Relaxed structures from a DFT study of Co(CO)3(NO) adsorbed on α-cristobalite SiO2(101) with 4.9 single silanols per nm²

They can include metastable forms and reference structures, such as a clean host or a free molecule. Learned potentials proposed many of the starting structures, and made any amorphous part.

A slab (C3CoH16NO68Si32), relaxed in r2SCAN+rVV10 with the first 40 atoms held:
121
Lattice="12.8567 0 0 -2.0524 12.6918 0 0 0 29" pbc="T T F"
H 7.08 2.814 5
H 3.353 5.987 5
H -0.375 9.16 5
H 8.755 12.333 5
H 1.73 0.184 5.474
H 10.859 3.357 5.474
H 7.132 6.53 5.474
H 3.405 9.703 5.474
O 5.86 1.102 6.332
O 2.133 4.275 6.332
O 11.262 7.448 6.332
O 7.535 10.621 6.332
Si 6.589 2.542 6.355
Si 2.862 5.715 6.355
Si -0.866 8.888 6.355
Si 8.264 12.061 6.355
Si 2.254 0.294 6.843
O 9.267 0.518 6.773
Si 11.383 3.467 6.843
O 5.539 3.691 6.773
Si 7.656 6.64 6.843
O 1.812 6.864 6.773
Si 3.929 9.813 6.843
O 10.941 10.037 6.773
O 0 2.816 6.898
O 9.129 5.989 6.898
O 5.402 9.162 6.898
O 1.675 12.335 6.898
Si 5.232 0.017 7.345
O 2.383 1.84 7.29
Si 1.505 3.19 7.345
O 11.512 5.013 7.29
Si 10.634 6.363 7.345
O 7.785 8.186 7.29
Si 6.907 9.536 7.345
O 4.058 11.358 7.29
O 7.806 2.577 7.414
O 4.078 5.75 7.414
O 0.351 8.923 7.414
O 9.48 12.096 7.414
Si 9.107 1.719 7.855
O 10.407 2.676 7.863
Si 5.377 4.892 7.853
O 6.679 5.847 7.863
Si 1.65 8.065 7.853
O 2.953 9.02 7.863
Si 10.781 11.237 7.851
O -0.776 12.196 7.863
O 5.247 0.672 8.815
O 1.523 3.842 8.819
O 10.658 7.004 8.823
O 6.908 10.169 8.832
O 5.179 4.315 9.35
O 10.601 10.655 9.348
O 8.936 1.146 9.358
O 1.452 7.493 9.35
Si 4.562 0.441 10.25
O 0.032 2.212 10.232
O 9.148 5.386 10.239
O 1.731 11.712 10.236
Si 0.833 3.621 10.254
Si 9.965 6.785 10.258
O 5.446 8.546 10.289
Si 6.243 9.955 10.285
O 3.539 1.649 10.57
O -0.172 4.84 10.579
O 8.97 8.018 10.566
O 5.246 11.182 10.62
Si 9.385 1.391 10.898
Si 5.639 4.538 10.888
Si 1.917 7.716 10.887
Si 11.063 10.896 10.882
O 7.11 3.93 11.144
O 3.381 7.094 11.14
O 10.852 0.792 11.203
O 9.496 2.964 11.236
O 2.044 9.285 11.244
O -0.325 10.299 11.166
O -1.685 12.472 11.213
O 5.757 6.105 11.25
O 5.725 0.483 11.371
Si 12.41 1.161 11.375
O 1.988 3.63 11.389
Si 8.652 4.332 11.374
O 11.113 6.796 11.399
Si 4.923 7.48 11.402
O 7.41 9.973 11.41
Si 1.228 10.67 11.381
Si 3.31 2.76 11.729
Si -0.412 5.944 11.743
Si 8.743 9.114 11.739
Si 4.991 12.32 11.749
O 8.322 0.616 11.844
O 4.582 3.752 11.831
O 0.85 6.951 11.834
O 9.999 10.132 11.832
O -0.149 1.818 12.839
O 8.878 5.016 12.836
O 1.486 11.354 12.837
O 5.106 8.116 12.884
H 0.782 1.814 13.109
O 2.943 2.016 13.133
H 9.753 4.892 13.225
O -0.747 5.206 13.154
H 6.002 8.164 13.239
O 8.45 8.365 13.152
H 2.4 11.316 13.158
O 4.589 11.654 13.176
H 3.336 1.152 13.3
H -0.33 4.356 13.329
H 8.78 7.466 13.259
H 5.132 10.95 13.546
O -1.432 11.55 14.21
O 9.901 2.053 14.292
C 10.297 1.042 14.641
N 10.374 11.789 14.608
O 6.693 10.318 14.731
C 7.561 11.044 14.913
Co 8.897 12.171 15.207
C 8.844 12.365 16.977
O 8.831 12.489 18.111

A slab (C3CoH16NO68Si32), relaxed in r2SCAN+rVV10 with the first 40 atoms held:
121
Lattice="12.8567 0 0 -2.0524 12.6918 0 0 0 29" pbc="T T F"
H 7.08 2.814 5
H 3.353 5.987 5
H -0.375 9.16 5
H 8.755 12.333 5
H 1.73 0.184 5.474
H 10.859 3.357 5.474
H 7.132 6.53 5.474
H 3.405 9.703 5.474
O 5.86 1.102 6.332
O 2.133 4.275 6.332
O 11.262 7.448 6.332
O 7.535 10.621 6.332
Si 6.589 2.542 6.355
Si 2.862 5.715 6.355
Si -0.866 8.888 6.355
Si 8.264 12.061 6.355
Si 2.254 0.294 6.843
O 9.267 0.518 6.773
Si 11.383 3.467 6.843
O 5.539 3.691 6.773
Si 7.656 6.64 6.843
O 1.812 6.864 6.773
Si 3.929 9.813 6.843
O 10.941 10.037 6.773
O 0 2.816 6.898
O 9.129 5.989 6.898
O 5.402 9.162 6.898
O 1.675 12.335 6.898
Si 5.232 0.017 7.345
O 2.383 1.84 7.29
Si 1.505 3.19 7.345
O 11.512 5.013 7.29
Si 10.634 6.363 7.345
O 7.785 8.186 7.29
Si 6.907 9.536 7.345
O 4.058 11.358 7.29
O 7.806 2.577 7.414
O 4.078 5.75 7.414
O 0.351 8.923 7.414
O 9.48 12.096 7.414
Si 1.651 8.065 7.85
Si 9.106 1.719 7.853
O 10.407 2.675 7.864
Si 5.378 4.89 7.851
O 6.678 5.848 7.863
O 2.953 9.021 7.864
Si 10.781 11.238 7.854
O -0.774 12.194 7.863
O 5.242 0.668 8.819
O 1.523 3.837 8.821
O 10.655 7.005 8.824
O 6.907 10.174 8.829
O 5.189 4.298 9.342
O 1.464 7.484 9.345
O 8.923 1.146 9.354
O 10.6 10.666 9.355
O 0.068 2.176 10.238
O 9.176 5.364 10.239
Si 4.571 0.436 10.262
Si 0.848 3.596 10.261
Si 9.975 6.772 10.263
O 5.457 8.54 10.285
Si 6.248 9.953 10.283
O 1.752 11.701 10.257
O 3.545 1.637 10.596
O -0.177 4.799 10.593
O 8.97 7.992 10.592
O 5.245 11.171 10.631
Si 9.398 1.373 10.887
Si 5.661 4.518 10.876
Si 1.936 7.7 10.878
Si 11.072 10.882 10.892
O 10.865 0.76 11.149
O 7.133 3.911 11.133
O 3.4 7.083 11.139
O -0.313 10.279 11.148
O 9.521 2.942 11.245
O 5.783 6.089 11.22
O 2.055 9.266 11.249
O -1.671 12.449 11.261
O 5.742 0.482 11.376
Si 12.414 1.138 11.381
O 2.006 3.628 11.39
Si 8.674 4.31 11.372
O 11.13 6.78 11.398
Si 4.948 7.459 11.387
O 7.423 9.976 11.397
Si 1.236 10.65 11.386
Si 3.325 2.763 11.746
Si -0.399 5.923 11.739
Si 8.742 9.108 11.747
O 8.341 0.603 11.841
O 4.609 3.74 11.826
O 0.871 6.922 11.816
O 10.017 10.1 11.838
Si 5.006 12.315 11.755
O -0.208 1.823 12.841
O 8.894 4.986 12.839
O 5.158 8.07 12.879
O 1.478 11.304 12.86
H 0.699 1.784 13.176
O 2.964 2.045 13.163
H 9.792 4.929 13.192
O -0.717 5.216 13.172
H 6.068 8.096 13.202
O 8.391 8.384 13.162
H 2.398 11.309 13.164
O 4.599 11.664 13.188
H -0.323 4.353 13.34
H 8.795 7.529 13.342
H 3.396 1.21 13.369
H 5.115 10.957 13.583
O 2.939 5.446 13.965
O -0.431 8.785 13.983
C 2.55 6.399 14.459
N 0.533 8.434 14.503
Co 1.893 7.87 15.221
C 3.306 8.948 15.29
O 4.202 9.656 15.347
C 1.719 7.379 16.924
O 1.587 7.066 18.014

A slab (C3CoH16NO68Si32), relaxed in r2SCAN+rVV10 with the first 40 atoms held:
121
Lattice="12.8567 0 0 -2.0524 12.6918 0 0 0 29" pbc="T T F"
H 7.08 2.814 5
H 3.353 5.987 5
H -0.375 9.16 5
H 8.755 12.333 5
H 1.73 0.184 5.474
H 10.859 3.357 5.474
H 7.132 6.53 5.474
H 3.405 9.703 5.474
O 5.86 1.102 6.332
O 2.133 4.275 6.332
O 11.262 7.448 6.332
O 7.535 10.621 6.332
Si 6.589 2.542 6.355
Si 2.862 5.715 6.355
Si -0.866 8.888 6.355
Si 8.264 12.061 6.355
Si 2.254 0.294 6.843
O 9.267 0.518 6.773
Si 11.383 3.467 6.843
O 5.539 3.691 6.773
Si 7.656 6.64 6.843
O 1.812 6.864 6.773
Si 3.929 9.813 6.843
O 10.941 10.037 6.773
O 0 2.816 6.898
O 9.129 5.989 6.898
O 5.402 9.162 6.898
O 1.675 12.335 6.898
Si 5.232 0.017 7.345
O 2.383 1.84 7.29
Si 1.505 3.19 7.345
O 11.512 5.013 7.29
Si 10.634 6.363 7.345
O 7.785 8.186 7.29
Si 6.907 9.536 7.345
O 4.058 11.358 7.29
O 7.806 2.577 7.414
O 4.078 5.75 7.414
O 0.351 8.923 7.414
O 9.48 12.096 7.414
Si 9.107 1.719 7.852
O 10.408 2.676 7.863
Si 5.379 4.893 7.852
O 6.68 5.849 7.863
Si 1.65 8.065 7.853
O 2.952 9.021 7.864
Si 10.775 11.237 7.851
O -0.774 12.188 7.865
O 5.259 0.622 8.841
O 1.518 3.82 8.834
O 10.661 7.023 8.811
O 6.928 10.191 8.817
O 10.538 10.659 9.339
O 8.921 1.152 9.351
O 5.201 4.324 9.354
O 1.468 7.492 9.356
O 9.212 5.345 10.211
Si 9.982 6.769 10.244
O 5.446 8.549 10.217
Si 4.603 0.417 10.298
O 0.106 2.147 10.28
Si 0.869 3.575 10.289
Si 6.25 9.958 10.255
O 1.695 11.732 10.312
O 3.626 1.668 10.599
O -0.154 4.778 10.636
O 8.948 7.961 10.576
O 5.244 11.169 10.599
Si 9.401 1.372 10.883
Si 5.681 4.561 10.884
Si 1.928 7.707 10.894
Si 11.035 10.84 10.868
O -0.353 10.194 11.035
O 10.867 0.745 11.121
O 7.149 3.955 11.149
O 9.529 2.94 11.25
O 5.792 6.135 11.232
O 3.404 7.114 11.165
O 2.029 9.273 11.278
O -1.68 12.397 11.267
O 5.753 0.411 11.433
Si 12.415 1.096 11.396
O 2.037 3.61 11.412
Si 8.703 4.319 11.367
O 11.149 6.801 11.362
Si 4.954 7.506 11.36
O 7.41 9.949 11.381
Si 1.163 10.633 11.373
Si -0.403 5.93 11.749
Si 8.718 9.071 11.735
O 8.337 0.62 11.832
Si 3.379 2.772 11.756
O 4.624 3.803 11.847
O 0.884 6.908 11.842
O 9.999 10.053 11.835
Si 5.05 12.269 11.781
O 8.948 5.027 12.816
O 5.194 8.195 12.822
O 1.324 11.314 12.844
O -0.254 1.746 12.873
H 9.857 4.987 13.148
H 6.117 8.233 13.116
O 8.352 8.323 13.137
H 0.642 1.771 13.232
O 3.084 2.042 13.18
O -0.814 5.277 13.18
H 4.847 10.585 13.231
O 4.908 11.546 13.219
H 3.516 1.196 13.342
H 8.677 7.423 13.258
H -0.311 4.529 13.518
H 1.491 10.723 13.583
O 5.97 5.33 14.242
O 2.304 8.469 14.331
N 4.912 5.559 14.625
O 1.297 3.97 14.744
C 2.729 7.461 14.662
C 2.129 4.737 14.918
Co 3.423 5.915 15.214
C 3.361 6.094 16.985
O 3.341 6.206 18.12

A slab (C3CoH16NO68Si32), relaxed in r2SCAN+rVV10 with the first 40 atoms held:
121
Lattice="12.8567 0 0 -2.0524 12.6918 0 0 0 29" pbc="T T F"
H 7.08 2.814 5
H 3.353 5.987 5
H -0.375 9.16 5
H 8.755 12.333 5
H 1.73 0.184 5.474
H 10.859 3.357 5.474
H 7.132 6.53 5.474
H 3.405 9.703 5.474
O 5.86 1.102 6.332
O 2.133 4.275 6.332
O 11.262 7.448 6.332
O 7.535 10.621 6.332
Si 6.589 2.542 6.355
Si 2.862 5.715 6.355
Si -0.866 8.888 6.355
Si 8.264 12.061 6.355
Si 2.254 0.294 6.843
O 9.267 0.518 6.773
Si 11.383 3.467 6.843
O 5.539 3.691 6.773
Si 7.656 6.64 6.843
O 1.812 6.864 6.773
Si 3.929 9.813 6.843
O 10.941 10.037 6.773
O 0 2.816 6.898
O 9.129 5.989 6.898
O 5.402 9.162 6.898
O 1.675 12.335 6.898
Si 5.232 0.017 7.345
O 2.383 1.84 7.29
Si 1.505 3.19 7.345
O 11.512 5.013 7.29
Si 10.634 6.363 7.345
O 7.785 8.186 7.29
Si 6.907 9.536 7.345
O 4.058 11.358 7.29
O 7.806 2.577 7.414
O 4.078 5.75 7.414
O 0.351 8.923 7.414
O 9.48 12.096 7.414
Si 9.108 1.72 7.852
O 10.408 2.677 7.863
Si 5.378 4.892 7.85
O 6.679 5.849 7.863
Si 1.65 8.064 7.853
O 2.951 9.021 7.863
Si 10.781 11.238 7.851
O -0.775 12.194 7.864
O 5.238 0.642 8.833
O 1.516 3.837 8.821
O 10.664 7.018 8.815
O 6.904 10.172 8.83
O 5.196 4.3 9.342
O 1.456 7.483 9.348
O 10.591 10.666 9.35
O 8.936 1.155 9.355
O 9.175 5.367 10.207
Si 9.97 6.778 10.244
Si 4.562 0.427 10.28
O 0.076 2.184 10.266
Si 0.847 3.61 10.266
O 5.405 8.566 10.274
Si 6.225 9.961 10.277
O 1.703 11.714 10.288
O 3.565 1.657 10.602
O -0.178 4.813 10.594
O 8.949 7.988 10.558
O 5.254 11.204 10.617
Si 9.403 1.395 10.889
Si 5.667 4.546 10.873
Si 1.918 7.698 10.888
Si 11.049 10.877 10.889
O 7.136 3.939 11.144
O 3.383 7.077 11.146
O 10.864 0.777 11.172
O 9.527 2.966 11.242
O 5.783 6.12 11.196
O 2.039 9.268 11.243
O -0.345 10.256 11.16
O -1.683 12.441 11.267
O 5.717 0.445 11.413
Si 12.417 1.139 11.4
O 2.015 3.652 11.384
Si 8.681 4.334 11.361
O 11.116 6.793 11.384
Si 4.926 7.477 11.384
O 7.39 9.948 11.402
Si 1.202 10.637 11.4
Si 3.336 2.79 11.74
Si -0.418 5.935 11.744
Si 8.717 9.086 11.725
O 8.33 0.646 11.835
O 4.612 3.779 11.83
O 0.853 6.928 11.833
O 9.976 10.099 11.819
Si 5.019 12.327 11.765
O 8.92 5.038 12.813
O -0.196 1.801 12.87
O 5.143 8.08 12.874
O 1.414 11.271 12.886
H 9.827 4.997 13.149
O 8.418 8.335 13.141
H 0.72 1.794 13.185
O 2.968 2.1 13.166
O -0.782 5.205 13.154
H 8.738 7.43 13.234
H 6.052 8.108 13.196
H 2.307 11.206 13.247
O 4.704 11.657 13.211
H -0.374 4.352 13.337
H 3.416 1.29 13.425
H 5.393 11.136 13.631
O -1.274 8.434 14.085
O 7.986 11.317 14.226
C 11.203 9.393 14.572
C 9.031 11.146 14.659
O 1.633 0.349 15.089
N -1.158 12.161 15.193
Co 10.658 10.91 15.34
C 10.289 10.383 17.003
O 10.064 10.06 18.073
